Relaxed surfaces of Y6Al2O (Fm-3m)

Miller indices refer to the conventional cell with roughly a = 9.6 Å. A slab's termination, or an adsorbate's site, needn't be the most stable one. Unless it was free, the lattice is the bulk crystal's, which may come from another functional.

A (100) slab (16 Al, 8 O and 48 Y atoms), relaxed in RPBE with the first 36 atoms held:
72
Lattice="13.6695 0 0 0 13.6704 0 0 0 22.576" pbc="T T F"
Y 0 0 10.04
Y 6.835 0 10.04
Y 0 6.835 10.04
Y 6.835 6.835 10.04
Al 3.417 -0.001 10.067
Al 10.252 -0.001 10.067
Al 0 3.417 10.067
Y 3.417 3.417 10.093
Al 6.835 3.417 10.067
Y 10.252 3.417 10.093
Al 3.417 6.835 10.067
Al 10.252 6.835 10.067
Al 0 10.252 10.067
Y 3.417 10.252 10.093
Al 6.835 10.252 10.067
Y 10.252 10.252 10.093
Y 1.727 1.727 12.483
Y 5.107 1.727 12.483
Y 8.562 1.727 12.483
Y 11.942 1.727 12.483
O 3.417 3.417 12.483
O 10.252 3.417 12.483
Y 1.727 5.107 12.483
Y 5.107 5.107 12.483
Y 8.562 5.107 12.483
Y 11.942 5.107 12.483
Y 1.727 8.562 12.483
Y 5.107 8.562 12.483
Y 8.562 8.562 12.483
Y 11.942 8.562 12.483
O 3.417 10.253 12.483
O 10.252 10.253 12.483
Y 1.727 11.943 12.483
Y 5.107 11.943 12.483
Y 8.562 11.943 12.483
Y 11.942 11.943 12.483
Y 1.265 4.762 7.55
Y 8.099 4.762 7.55
Y 4.762 5.57 7.549
Y 11.597 5.57 7.549
Y 1.265 11.597 7.55
Y 8.099 11.597 7.55
Y 4.762 12.405 7.549
Y 11.597 12.405 7.549
O 0 -0.001 7.594
O 6.835 -0.001 7.594
Y 2.072 1.264 7.55
Y 8.907 1.264 7.55
Y 5.57 2.072 7.55
Y 12.405 2.072 7.55
O 0 6.835 7.594
O 6.835 6.835 7.594
Y 2.072 8.099 7.55
Y 8.907 8.099 7.55
Y 5.57 8.907 7.55
Y 12.405 8.907 7.55
Al 3.417 0 14.53
Al 10.252 0 14.53
Al 0 3.418 14.53
Al 6.835 3.418 14.53
Al 3.417 6.835 14.53
Al 10.252 6.835 14.53
Al 0 10.253 14.53
Al 6.835 10.253 14.53
Y 3.417 3.418 14.866
Y 10.252 3.418 14.866
Y 3.417 10.253 14.866
Y 10.252 10.253 14.866
Y 0 0 15.004
Y 6.835 0 15.004
Y 0 6.835 15.004
Y 6.835 6.835 15.004

A (100) slab (16 Al, 8 O and 48 Y atoms), relaxed in RPBE with the first 36 atoms held:
72
Lattice="13.6695 0 0 0 13.6704 0 0 0 22.576" pbc="T T F"
O 0 -0.001 6.344
O 6.835 -0.001 6.344
Y 2.072 1.264 6.3
Y 8.907 1.264 6.3
Y 5.57 2.072 6.3
Y 12.405 2.072 6.3
Y 1.265 4.762 6.3
Y 8.099 4.762 6.3
Y 4.762 5.57 6.299
Y 11.597 5.57 6.299
O 0 6.835 6.344
O 6.835 6.835 6.344
Y 2.072 8.099 6.3
Y 8.907 8.099 6.3
Y 5.57 8.907 6.3
Y 12.405 8.907 6.3
Y 1.265 11.597 6.3
Y 8.099 11.597 6.3
Y 4.762 12.405 6.299
Y 11.597 12.405 6.299
Y 0 0 8.79
Al 3.417 -0.001 8.817
Y 6.835 0 8.79
Al 10.252 -0.001 8.817
Al 0 3.417 8.817
Y 3.417 3.417 8.843
Al 6.835 3.417 8.817
Y 10.252 3.417 8.843
Y 0 6.835 8.79
Al 3.417 6.835 8.817
Y 6.835 6.835 8.79
Al 10.252 6.835 8.817
Al 0 10.252 8.817
Y 3.417 10.252 8.843
Al 6.835 10.252 8.817
Y 10.252 10.252 8.843
Y 1.753 1.66 11.333
Y 8.588 1.66 11.333
Y 5.175 1.753 11.333
Y 12.01 1.753 11.333
O 3.417 3.417 11.273
O 10.252 3.417 11.273
Y 1.66 5.081 11.334
Y 8.494 5.081 11.334
Y 5.081 5.175 11.334
Y 11.916 5.175 11.334
Y 1.753 8.495 11.333
Y 8.588 8.495 11.333
Y 5.175 8.589 11.333
Y 12.01 8.589 11.333
O 3.417 10.253 11.273
O 10.252 10.253 11.273
Y 1.66 11.917 11.334
Y 8.494 11.917 11.334
Y 5.081 12.01 11.334
Y 11.916 12.01 11.334
Al 3.417 0 13.368
Al 10.252 0 13.368
Al 0 3.418 13.368
Al 6.835 3.418 13.368
Al 3.417 6.835 13.368
Al 10.252 6.835 13.368
Al 0 10.253 13.368
Al 6.835 10.253 13.368
Y 3.417 3.418 13.675
Y 10.252 3.418 13.675
Y 3.417 10.253 13.675
Y 10.252 10.253 13.675
Y 0 0 13.876
Y 6.835 0 13.876
Y 0 6.835 13.876
Y 6.835 6.835 13.876

A (100) slab (16 Al, 8 O and 48 Y atoms), relaxed in RPBE with the first 36 atoms held:
72
Lattice="13.6695 0 0 0 13.6704 0 0 0 22.576" pbc="T T F"
Y 0 0 6.322
Y 6.835 0 6.322
Y 0 6.835 6.322
Y 6.835 6.835 6.322
Y 3.417 3.418 6.461
Y 10.252 3.418 6.461
Y 3.417 10.253 6.461
Y 10.252 10.253 6.461
Al 3.417 0 6.796
Al 10.252 0 6.796
Al 0 3.418 6.796
Al 6.835 3.418 6.796
Al 3.417 6.835 6.796
Al 10.252 6.835 6.796
Al 0 10.253 6.796
Al 6.835 10.253 6.796
Y 1.727 1.727 8.843
Y 5.107 1.727 8.843
Y 8.562 1.727 8.843
Y 11.942 1.727 8.843
O 3.417 3.417 8.843
O 10.252 3.417 8.843
Y 1.727 5.107 8.843
Y 5.107 5.107 8.843
Y 8.562 5.107 8.843
Y 11.942 5.107 8.843
Y 1.727 8.562 8.843
Y 5.107 8.562 8.843
Y 8.562 8.562 8.843
Y 11.942 8.562 8.843
O 3.417 10.253 8.843
O 10.252 10.253 8.843
Y 1.727 11.943 8.843
Y 5.107 11.943 8.843
Y 8.562 11.943 8.843
Y 11.942 11.943 8.843
Al 3.417 -0.001 11.243
Al 10.252 -0.001 11.243
Al 0 3.417 11.243
Al 6.835 3.417 11.243
Al 3.417 6.835 11.243
Al 10.252 6.835 11.243
Al 0 10.252 11.243
Al 6.835 10.252 11.243
Y 0 0 11.393
Y 6.835 0 11.393
Y 3.417 3.417 11.382
Y 10.252 3.417 11.382
Y 0 6.835 11.393
Y 6.835 6.835 11.393
Y 3.417 10.252 11.382
Y 10.252 10.252 11.382
O 0 -0.001 13.775
O 6.835 -0.001 13.775
O 0 6.835 13.775
O 6.835 6.835 13.775
Y 2.113 1.227 13.869
Y 8.948 1.227 13.869
Y 5.607 2.112 13.869
Y 12.442 2.112 13.869
Y 1.228 4.721 13.87
Y 8.063 4.721 13.87
Y 4.722 5.607 13.87
Y 11.557 5.607 13.87
Y 2.113 8.062 13.869
Y 8.948 8.062 13.869
Y 5.607 8.948 13.869
Y 12.442 8.948 13.869
Y 1.228 11.557 13.87
Y 8.063 11.557 13.87
Y 4.722 12.442 13.87
Y 11.557 12.442 13.87

A (100) slab with H added as an adsorbate (16 Al, 1 H, 8 O and 48 Y atoms), relaxed in RPBE with the first 36 atoms held:
73
Lattice="13.6695 0 0 0 13.6704 0 0 0 22.576" pbc="T T F"
Y 0 0 6.322
Y 6.835 0 6.322
Y 0 6.835 6.322
Y 6.835 6.835 6.322
Y 3.417 3.418 6.461
Y 10.252 3.418 6.461
Y 3.417 10.253 6.461
Y 10.252 10.253 6.461
Al 3.417 0 6.796
Al 10.252 0 6.796
Al 0 3.418 6.796
Al 6.835 3.418 6.796
Al 3.417 6.835 6.796
Al 10.252 6.835 6.796
Al 0 10.253 6.796
Al 6.835 10.253 6.796
Y 1.727 1.727 8.843
Y 5.107 1.727 8.843
Y 8.562 1.727 8.843
Y 11.942 1.727 8.843
O 3.417 3.417 8.843
O 10.252 3.417 8.843
Y 1.727 5.107 8.843
Y 5.107 5.107 8.843
Y 8.562 5.107 8.843
Y 11.942 5.107 8.843
Y 1.727 8.562 8.843
Y 5.107 8.562 8.843
Y 8.562 8.562 8.843
Y 11.942 8.562 8.843
O 3.417 10.253 8.843
O 10.252 10.253 8.843
Y 1.727 11.943 8.843
Y 5.107 11.943 8.843
Y 8.562 11.943 8.843
Y 11.942 11.943 8.843
Al 6.827 3.412 11.245
Al 13.665 3.418 11.242
Al 3.418 6.844 11.211
Al 10.265 6.85 11.231
Al 6.838 10.249 11.237
Al 0 10.254 11.248
Al 10.28 13.665 11.233
Al 3.425 0.007 11.253
Y 6.826 0.007 11.412
Y 3.389 3.415 11.384
Y 10.234 3.443 11.383
Y 6.847 6.831 11.402
Y 13.666 6.807 11.399
Y 10.249 10.244 11.389
Y 3.432 10.258 11.383
Y 13.665 13.666 11.397
Y 4.681 5.613 13.837
O 6.882 6.813 13.752
O 13.652 6.83 13.765
O 0.04 13.625 13.781
O 6.882 13.663 13.784
Y 2.094 1.207 13.891
Y 8.953 1.213 13.865
Y 5.621 2.149 13.889
Y 12.434 2.105 13.853
Y 1.203 4.713 13.916
Y 7.979 4.662 13.937
Y 11.512 5.588 13.872
Y 8.961 8.036 13.903
Y 2.13 8.052 13.865
Y 12.455 8.917 13.871
Y 5.616 8.958 13.874
Y 1.247 11.54 13.872
Y 8.07 11.542 13.873
Y 11.579 12.418 13.885
Y 4.735 12.46 13.881
H 7.581 2.65 14.913

A (100) slab with H added as an adsorbate (16 Al, 1 H, 8 O and 48 Y atoms), relaxed in RPBE with the first 36 atoms held:
73
Lattice="13.6695 0 0 0 13.6704 0 0 0 22.576" pbc="T T F"
Y 0 0 6.322
Y 6.835 0 6.322
Y 0 6.835 6.322
Y 6.835 6.835 6.322
Y 3.417 3.418 6.461
Y 10.252 3.418 6.461
Y 3.417 10.253 6.461
Y 10.252 10.253 6.461
Al 3.417 0 6.796
Al 10.252 0 6.796
Al 0 3.418 6.796
Al 6.835 3.418 6.796
Al 3.417 6.835 6.796
Al 10.252 6.835 6.796
Al 0 10.253 6.796
Al 6.835 10.253 6.796
Y 1.727 1.727 8.843
Y 5.107 1.727 8.843
Y 8.562 1.727 8.843
Y 11.942 1.727 8.843
O 3.417 3.417 8.843
O 10.252 3.417 8.843
Y 1.727 5.107 8.843
Y 5.107 5.107 8.843
Y 8.562 5.107 8.843
Y 11.942 5.107 8.843
Y 1.727 8.562 8.843
Y 5.107 8.562 8.843
Y 8.562 8.562 8.843
Y 11.942 8.562 8.843
O 3.417 10.253 8.843
O 10.252 10.253 8.843
Y 1.727 11.943 8.843
Y 5.107 11.943 8.843
Y 8.562 11.943 8.843
Y 11.942 11.943 8.843
Al 10.255 0 11.243
Al -0.001 3.421 11.243
Al 6.836 3.415 11.24
Al 3.434 6.844 11.248
Al 10.248 6.833 11.243
Al 6.827 10.27 11.246
Al 3.4 13.663 11.249
Al 0.008 10.235 11.25
Y 6.859 0.003 11.394
Y 13.666 0.022 11.395
Y 3.416 3.419 11.384
Y 10.252 3.416 11.389
Y 6.839 6.81 11.395
Y 13.645 6.831 11.395
Y 3.417 10.254 11.352
Y 10.253 10.251 11.384
H 3.418 10.254 13.619
O 0.029 6.846 13.785
O 6.822 6.867 13.785
Y 2.085 8.086 13.827
Y 5.585 8.922 13.827
Y 1.25 11.587 13.829
Y 4.752 12.424 13.83
O 0.011 13.642 13.786
O 6.805 13.66 13.785
Y 2.123 1.23 13.884
Y 8.954 1.222 13.882
Y 5.611 2.107 13.872
Y 12.446 2.12 13.879
Y 1.222 4.733 13.875
Y 8.059 4.711 13.879
Y 4.712 5.608 13.885
Y 11.546 5.611 13.879
Y 8.937 8.057 13.874
Y 12.441 8.957 13.886
Y 8.065 11.544 13.882
Y 11.566 12.446 13.873

A (100) slab with OH added as an adsorbate (16 Al, 1 H, 9 O and 48 Y atoms), relaxed in RPBE with the first 36 atoms held:
74
Lattice="13.6695 0 0 0 13.6704 0 0 0 22.576" pbc="T T F"
Y 0 0 6.322
Y 6.835 0 6.322
Y 0 6.835 6.322
Y 6.835 6.835 6.322
Y 3.417 3.418 6.461
Y 10.252 3.418 6.461
Y 3.417 10.253 6.461
Y 10.252 10.253 6.461
Al 3.417 0 6.796
Al 10.252 0 6.796
Al 0 3.418 6.796
Al 6.835 3.418 6.796
Al 3.417 6.835 6.796
Al 10.252 6.835 6.796
Al 0 10.253 6.796
Al 6.835 10.253 6.796
Y 1.727 1.727 8.843
Y 5.107 1.727 8.843
Y 8.562 1.727 8.843
Y 11.942 1.727 8.843
O 3.417 3.417 8.843
O 10.252 3.417 8.843
Y 1.727 5.107 8.843
Y 5.107 5.107 8.843
Y 8.562 5.107 8.843
Y 11.942 5.107 8.843
Y 1.727 8.562 8.843
Y 5.107 8.562 8.843
Y 8.562 8.562 8.843
Y 11.942 8.562 8.843
O 3.417 10.253 8.843
O 10.252 10.253 8.843
Y 1.727 11.943 8.843
Y 5.107 11.943 8.843
Y 8.562 11.943 8.843
Y 11.942 11.943 8.843
Al 10.253 0 11.227
Al 13.654 3.429 11.241
Al 6.828 3.457 11.236
Al 3.4 6.825 11.243
Al 10.246 6.83 11.246
Al 13.649 10.247 11.193
Al 6.821 10.271 11.263
Al 3.408 13.646 11.27
Y 0.001 0.042 11.397
Y 3.395 3.376 11.394
Y 10.272 3.411 11.39
Y 0.045 6.843 11.401
Y 6.847 6.842 11.397
Y 3.438 10.205 11.386
Y 10.251 10.266 11.387
Y 6.817 13.648 11.408
O 6.868 0.047 13.734
O 0.006 0.06 13.751
Y 4.735 5.611 13.826
O 0.009 6.875 13.768
O 6.888 6.882 13.776
Y 1.225 11.508 13.77
Y 8.972 1.228 13.866
Y 5.632 2.132 13.895
Y 12.466 2.153 13.937
Y 1.261 4.674 13.858
Y 8.103 4.738 13.872
Y 11.607 5.642 13.861
Y 2.124 8.049 13.946
Y 8.979 8.072 13.882
Y 5.654 8.938 13.921
Y 12.458 8.982 13.876
Y 8.069 11.551 13.889
Y 4.701 12.437 13.903
Y 11.564 12.474 13.872
Y 2.137 1.143 13.962
O 4.175 0.8 15.15
H 4.198 0.795 16.123

A (100) slab with Al4Y4 beyond the crystal's formula (12 Al, 4 O and 28 Y atoms), relaxed in r2SCAN:
44
Lattice="6.7529 0 0 0 13.5601 0 0 0 24.915" pbc="T T F"
Y 0 0.016 7.408
Y 0 6.796 7.408
Y 3.376 3.408 7.647
Y 3.376 10.188 7.647
Al 3.376 0.014 7.943
Al 0 3.41 7.946
Al 3.376 6.794 7.943
Al 0 10.19 7.946
Y 1.673 1.7 9.974
Y 5.08 1.7 9.974
O 3.376 3.404 10.003
Y 1.673 5.111 9.976
Y 5.08 5.111 9.976
Y 1.673 8.48 9.974
Y 5.08 8.48 9.974
O 3.376 10.184 10.003
Y 1.673 11.891 9.976
Y 5.08 11.891 9.976
Y 3.376 3.398 12.356
Y 3.376 10.178 12.356
Al 3.376 0.013 12.458
Al 0 3.404 12.457
Al 3.376 6.793 12.458
Al 0 10.184 12.457
Y 0 0.019 12.559
Y 0 6.799 12.559
O 0 0.013 14.912
Y 1.704 1.717 14.941
Y 5.049 1.717 14.941
Y 1.703 5.086 14.939
Y 5.05 5.086 14.939
O 0 6.793 14.912
Y 1.704 8.497 14.941
Y 5.049 8.497 14.941
Y 1.703 11.866 14.939
Y 5.05 11.866 14.939
Al 3.376 0.008 16.969
Al 0 3.403 16.972
Al 3.376 6.788 16.969
Al 0 10.183 16.972
Y 0 0.009 17.268
Y 0 6.789 17.268
Y 3.376 3.401 17.507
Y 3.376 10.181 17.507

A (100) slab with Y8 beyond the crystal's formula (8 Al, 4 O and 32 Y atoms, net moment 1.7 μB), relaxed in r2SCAN:
44
Lattice="6.7529 0 0 0 13.5601 0 0 0 24.8717" pbc="T T F"
Y 2.111 1.162 7.537
Y 5.585 2.046 7.488
Y 1.221 4.557 7.497
Y 4.594 5.507 7.489
Y 2.161 7.997 7.487
Y 5.533 8.951 7.5
Y 1.173 11.454 7.473
Y 4.647 12.34 7.548
O 0.001 13.534 7.666
Y 0 6.749 9.88
Y 3.412 3.337 9.979
Y 3.331 10.168 9.978
Y 0.01 13.516 9.995
Al 3.373 6.75 10.148
Al 6.752 3.337 10.151
Al 6.752 10.175 10.152
Al 3.372 13.531 10.168
Y 1.712 1.692 12.409
O 3.374 3.399 12.44
Y 1.691 5.055 12.42
Y 5.057 8.451 12.42
O 3.374 10.107 12.432
Y 5.042 11.803 12.421
Y 5.042 1.703 12.45
Y 5.057 5.055 12.451
Y 1.691 8.451 12.452
Y 1.712 11.814 12.463
Al 6.752 3.331 14.719
Al 3.373 6.756 14.723
Al 6.752 10.169 14.72
Al 3.372 13.535 14.703
Y 3.331 3.338 14.894
Y 3.412 10.169 14.893
Y 0.01 13.55 14.877
Y 0 6.757 14.992
O 0.001 13.532 17.206
Y 4.647 1.166 17.324
Y 2.111 12.344 17.335
Y 1.173 2.052 17.399
Y 5.533 4.555 17.372
Y 2.161 5.509 17.384
Y 4.594 7.999 17.383
Y 1.221 8.949 17.374
Y 5.585 11.46 17.384

A (100) slab with Al6Y8 beyond the crystal's formula (22 Al, 8 O and 56 Y atoms, net moment 9.2 μB), relaxed in r2SCAN:
86
Lattice="13.5059 0 0 0 13.5601 0 0 0 24.915" pbc="T T F"
Y 0.028 0.063 7.419
Y 13.459 6.755 7.438
Y 6.671 13.276 7.427
Y 6.838 7.109 7.455
Y 3.437 10.207 7.636
Y 10.071 10.161 7.65
Y 3.161 3.349 7.662
Y 10.355 3.489 7.675
Al 10.111 0.049 7.932
Al 3.402 6.763 7.925
Al 13.5 10.187 7.92
Al 3.369 0.005 7.968
Al 13.503 3.408 8.004
Al 10.142 6.811 7.991
Al 6.756 10.193 8.005
Y 8.405 1.768 9.82
Y 5.084 5.066 9.877
Y 1.672 8.483 9.912
Y 11.838 11.895 9.916
Y 5.031 1.655 9.984
Y 11.8 1.651 10.024
O 3.343 3.388 9.966
O 10.171 3.426 10.007
Y 1.697 5.154 10.032
Y 8.488 5.155 10.027
Y 5.035 8.429 10.047
Y 11.847 8.511 10.023
O 3.377 10.184 9.953
O 10.126 10.204 9.972
Y 1.652 11.872 9.989
Y 8.473 11.954 10.04
Y 1.643 1.675 10.077
Y 11.867 5.129 10.109
Y 8.446 8.513 10.13
Y 5.066 11.861 10.101
Y 3.418 3.453 12.344
Al 3.38 0.023 12.437
Y 10.066 3.314 12.377
Al 6.76 3.394 12.422
Al 3.386 6.768 12.443
Al 10.129 6.78 12.44
Y 3.308 10.108 12.365
Y 10.19 10.27 12.406
Al 10.122 0.023 12.493
Y 6.816 0.103 12.538
Al 13.503 3.394 12.478
Y 6.693 6.707 12.509
Y 0.069 6.869 12.55
Al 6.754 10.198 12.475
Al 13.496 10.209 12.472
Y 13.465 13.524 12.571
Y 1.733 1.742 14.838
Y 11.816 5.116 14.814
Y 8.436 8.465 14.785
Y 5.015 11.849 14.806
O 0.034 0.029 14.949
Y 5.083 1.766 14.891
Y 11.851 1.762 14.931
Y 8.41 5.023 14.876
Y 1.725 5.105 14.926
O 6.756 6.773 14.943
Y 5.035 8.466 14.892
Y 11.847 8.548 14.868
Y 1.679 11.823 14.883
Y 8.394 11.822 14.888
O 6.711 13.551 14.908
Y 5.044 5.082 14.999
O 0 6.793 14.962
Y 1.704 8.495 15.003
Y 11.798 11.911 15.038
Y 8.477 1.649 15.095
Al 3.379 0.009 16.911
Al 0.007 3.412 16.948
Al 10.126 6.784 16.91
Al 6.741 10.166 16.924
Al 6.771 3.368 16.983
Al 3.382 6.79 16.995
Al 13.48 10.215 16.99
Y 6.527 13.488 17.24
Y 0.216 0.068 17.253
Y 6.812 6.817 17.265
Y 13.445 6.77 17.279
Y 3.348 3.355 17.496
Y 10.212 3.701 17.488
Y 10.044 9.868 17.46
Y 3.423 10.223 17.477

A (100) slab with Al8Y6 beyond the crystal's formula (24 Al, 8 O and 54 Y atoms, net moment 8.8 μB), relaxed in r2SCAN:
86
Lattice="13.5059 0 0 0 13.5601 0 0 0 24.915" pbc="T T F"
Y 6.632 0.136 7.422
Y 6.595 6.618 7.387
Y 0.113 6.661 7.416
Y 0.1 0.121 7.469
Y 10.154 3.37 7.647
Y 3.343 10.213 7.643
Y 3.385 3.41 7.664
Al 10.205 6.586 7.902
Al 6.552 10.267 7.903
Al 3.354 0.072 7.985
Al 10.128 0.169 7.991
Al 0.054 3.38 7.984
Al 6.724 3.41 7.979
Al 3.384 6.76 7.975
Al 0.15 10.185 7.989
Y 8.511 8.558 9.593
Y 11.804 8.465 9.927
Y 11.742 11.802 9.935
Y 8.42 11.864 9.93
Y 8.441 1.689 9.989
Y 11.807 1.665 10.011
O 3.391 3.418 10.03
Y 1.706 5.108 10.049
Y 11.84 5.098 9.97
Y 8.491 5.167 9.962
Y 1.668 8.488 9.977
Y 5.134 8.539 9.952
O 3.37 10.189 10.049
Y 1.643 11.867 10.006
Y 5.063 11.901 9.968
Y 1.705 1.727 10.08
Y 5.073 1.728 10.053
O 10.135 3.397 10.05
Y 5.086 5.122 10.071
O 10.101 10.155 10.193
Y 3.446 3.479 12.43
Y 10.083 3.46 12.39
Y 9.936 9.979 12.428
Y 3.426 10.129 12.387
Al 3.382 0.005 12.458
Al 6.779 3.436 12.464
Al 13.5 3.412 12.457
Al 3.408 6.822 12.464
Al 10.162 6.763 12.457
Y 13.457 6.848 12.528
Y 6.947 6.998 12.487
Al 6.721 10.214 12.458
Al 13.474 10.155 12.451
Y 6.8 13.517 12.525
Al 10.103 13.541 12.451
Y 13.437 13.498 12.485
O 6.781 6.822 14.722
Y 1.671 1.69 14.835
Y 11.796 11.855 14.844
O 6.747 0.02 14.865
O 13.492 -0.001 14.885
Y 8.441 1.728 14.926
Y 11.81 1.689 14.862
Y 5.076 1.752 14.904
Y 1.734 5.111 14.909
Y 11.819 5.076 14.947
O 0.007 6.788 14.866
Y 1.709 8.49 14.938
Y 1.67 11.869 14.866
Y 5.042 11.879 14.945
Y 8.462 5.113 14.986
Y 5.141 5.175 14.98
Y 11.749 8.438 14.963
Y 5.078 8.512 14.988
Y 8.391 11.811 14.953
Y 8.371 8.42 15.323
Al 3.322 0.037 16.931
Al 10.158 0.007 16.936
Al 6.754 3.248 16.924
Al 0.022 3.345 16.93
Al 3.227 6.792 16.926
Al 13.498 10.217 16.94
Al 10.33 6.71 17.012
Al 6.677 10.391 17.013
Y 6.729 0.047 17.268
Y 13.498 0.008 17.251
Y 0.033 6.764 17.272
Y 3.276 3.296 17.446
Y 10.251 3.282 17.493
Y 3.263 10.316 17.499
Y 10.288 10.359 17.528

A (100) slab with Al8Y10 beyond the crystal's formula (24 Al, 8 O and 58 Y atoms, net moment 10.6 μB), relaxed in r2SCAN:
90
Lattice="13.5059 0 0 0 13.5601 0 0 0 29.6511" pbc="T T F"
Y 1.688 11.84 8.505
Y 13.091 0.399 9.645
Y 6.784 0.008 9.783
Y 6.752 6.74 9.826
Y 13.478 6.711 9.77
Y 3.689 9.779 9.911
Y 3.389 3.382 10.003
Y 10.102 3.385 10.024
Y 10.108 10.104 9.982
Al 3.493 0.055 10.219
Al 13.442 10.002 10.213
Al 10.025 0.027 10.329
Al 6.738 3.361 10.347
Al 13.45 3.465 10.332
Al 3.407 6.645 10.345
Al 10.119 6.748 10.336
Al 6.839 10.08 10.335
Y 1.711 11.807 12.113
Y 1.674 1.607 12.255
Y 1.686 8.407 12.331
O 3.393 10.099 12.299
O 10.141 10.158 12.313
Y 5.08 11.812 12.304
Y 11.883 11.847 12.254
Y 5.041 1.621 12.374
Y 8.395 1.681 12.411
Y 11.797 1.69 12.431
O 3.341 3.347 12.373
O 10.107 3.383 12.354
Y 1.653 5.047 12.377
Y 5.068 5.017 12.412
Y 8.41 5.072 12.397
Y 11.798 5.109 12.405
Y 5.11 8.381 12.436
Y 8.464 8.416 12.409
Y 11.865 8.449 12.358
Y 8.444 11.848 12.358
Y 3.334 10.156 14.691
Y 10.172 10.173 14.698
Y 3.298 3.348 14.764
Y 10.128 3.392 14.768
Al 10.132 6.746 14.847
Al 0.023 10.144 14.78
Al 6.75 10.123 14.804
Al 3.375 13.514 14.788
Al 10.158 13.527 14.799
Al 6.725 3.342 14.852
Al 0.001 3.355 14.863
Al 3.354 6.725 14.871
Y 0.079 13.52 14.887
Y 6.755 13.477 14.884
Y 0.043 6.713 14.961
Y 6.71 6.696 14.953
Y 5.085 1.619 17.221
Y 8.488 1.628 17.24
Y 8.419 8.453 17.242
Y 11.772 8.488 17.215
Y 5.084 11.76 17.246
Y 11.814 11.852 17.239
Y 11.842 1.688 17.277
Y 8.438 5.021 17.293
Y 11.802 5.057 17.347
O 6.741 6.711 17.339
Y 5.018 8.42 17.293
Y 1.691 8.462 17.32
Y 1.724 11.822 17.274
Y 8.473 11.797 17.254
O 0.036 13.522 17.278
O 6.776 13.485 17.297
Y 1.702 1.702 17.396
Y 5 5.022 17.397
O 13.489 6.77 17.352
Y 1.665 5.062 17.538
Al 6.857 3.282 19.322
Al 10.043 6.789 19.316
Al 6.763 10.121 19.315
Al 13.475 10.224 19.306
Al 3.432 13.404 19.32
Al 10.144 13.508 19.304
Al 13.39 3.254 19.432
Al 3.44 6.867 19.438
Y 6.78 13.484 19.628
Y 13.494 13.487 19.648
Y 6.774 6.765 19.669
Y 13.194 7.09 19.74
Y 10.13 10.129 19.825
Y 10.099 3.301 19.868
Y 3.404 10.158 19.881
Y 3.791 2.91 20.006
Y 1.689 5.029 21.146

A (100) slab with Al8Y16 beyond the crystal's formula (12 Al, 2 O and 28 Y atoms, net moment 5.2 μB), relaxed in r2SCAN:
42
Lattice="6.7529 0 0 0 13.5601 0 0 0 24.915" pbc="T T F"
Y 0 0.03 7.449
Y 0 6.779 7.44
Y 3.376 3.401 7.476
Y 3.376 10.178 7.626
Al 3.376 0.008 7.943
Al 0 3.403 7.916
Al 3.376 6.794 7.938
Al 0 10.176 7.957
Y 1.68 1.714 10.004
Y 5.073 1.714 10.004
Y 1.676 5.099 10.004
Y 5.077 5.099 10.004
Y 1.687 8.471 9.989
Y 5.066 8.471 9.989
O 3.376 10.174 9.972
Y 1.687 11.883 9.989
Y 5.066 11.883 9.989
Y 3.376 3.398 12.441
Al 0 10.163 12.441
Y 3.376 10.189 12.375
Al 3.376 13.548 12.436
Y 0 0.019 12.474
Al 0 3.429 12.479
Y 0 6.788 12.54
Al 3.376 6.814 12.475
Y 1.697 1.704 14.911
Y 5.056 1.704 14.911
Y 1.689 5.094 14.926
Y 5.064 5.094 14.926
O 0 6.803 14.943
Y 1.689 8.507 14.927
Y 5.064 8.507 14.927
Y 1.701 11.878 14.911
Y 5.052 11.878 14.911
Al 3.376 0.014 16.999
Al 0 3.409 16.972
Al 3.376 6.801 16.958
Al 0 10.183 16.977
Y 0 6.799 17.289
Y 0 0.016 17.439
Y 3.376 3.387 17.466
Y 3.376 10.198 17.475
